Crystal record: CaAlGaPo4 (I222)

CaAlGaPo4 was built from BaAl2Po4 (I422; itself a constructed crystal) by replacing 50% of the Al by Ga in an ordered pattern, then replacing Ba by Ca.

How was it computed?
We optimised the atoms and lattice with plane-wave HSE06 in our DFT code, keeping the symmetry. For comparison we relaxed it with r2SCAN (our DFT code) and the machine-learned potential PET-MAD-S 1.6+D3(BJ).

Computing times, on virtual CPUs of a shared Intel Xeon server
Method | k-points | One run
HSE06 (our DFT code) | 3×3×3 | 3.1 min on 2 CPUs
r2SCAN (our DFT code) | 5×5×5 | 3.9 min on 1 CPU
TM (VASP) | 5×5×5 | not given
HISS (our DFT code) | 3×3×3 | 2.8 min on 2 CPUs
PET-MAD-S 1.6+D3(BJ) | n/a | under 1 s on 1 CPU
One run is the wall time to compute the 7-atom cell from scratch, at fixed geometry with those k-points, plus any analysis of its bands, orbitals and charges, which differs between methods. Semilocal runs correct the energies, forces and stresses of HSE06 (our DFT code) and HISS (our DFT code) for a coarse k-mesh, and a single run's time leaves them out.

Spin-orbit coupling splits the 6p bands of Po by 2 eV or more, so the gaps, masses and densities of states of a method without it are rough.

Where are the atoms?
The crystal is orthorhombic (I222). Its primitive cell in fractional coordinates:
a, b, c = 6.82, 6.82, 6.82 Å; α, β, γ = 104.42°, 104.93°, 119.56°
Ga 0.5 0 0.5
Al 0 0.5 0.5
Ca 0 0 0
Po 0.9327 0.4311 0.8615
Po 0.4304 0.5689 0.5016
Po 0.5696 0.0712 0.1385
Po 0.0673 0.9288 0.4984

What does the calculation predict?
Property | Method and value
Band gap (eV) | HSE06 gives 0.65, r2SCAN gives 0.44
Formation energy (eV/atom) | HSE06 gives −0.637, r2SCAN gives −0.612, PET-MAD-S 1.6+D3(BJ) gives −0.589
Volume per atom (Å³) | HSE06 gives 34.06, r2SCAN gives 34.47, PET-MAD-S 1.6+D3(BJ) gives 33.08
Bulk modulus (GPa) | PET-MAD-S 1.6+D3(BJ) gives 27

In HSE06 the gap is indirect. Local-orbital PBEsol in the program SIESTA disagrees on the band gap, giving 0.00 eV. PBEsol in our DFT code disagrees on the band gap, giving 0.00 eV.

What is known of its stability?
At 0 K, HSE06 finds no imaginary vibration at the zone centre.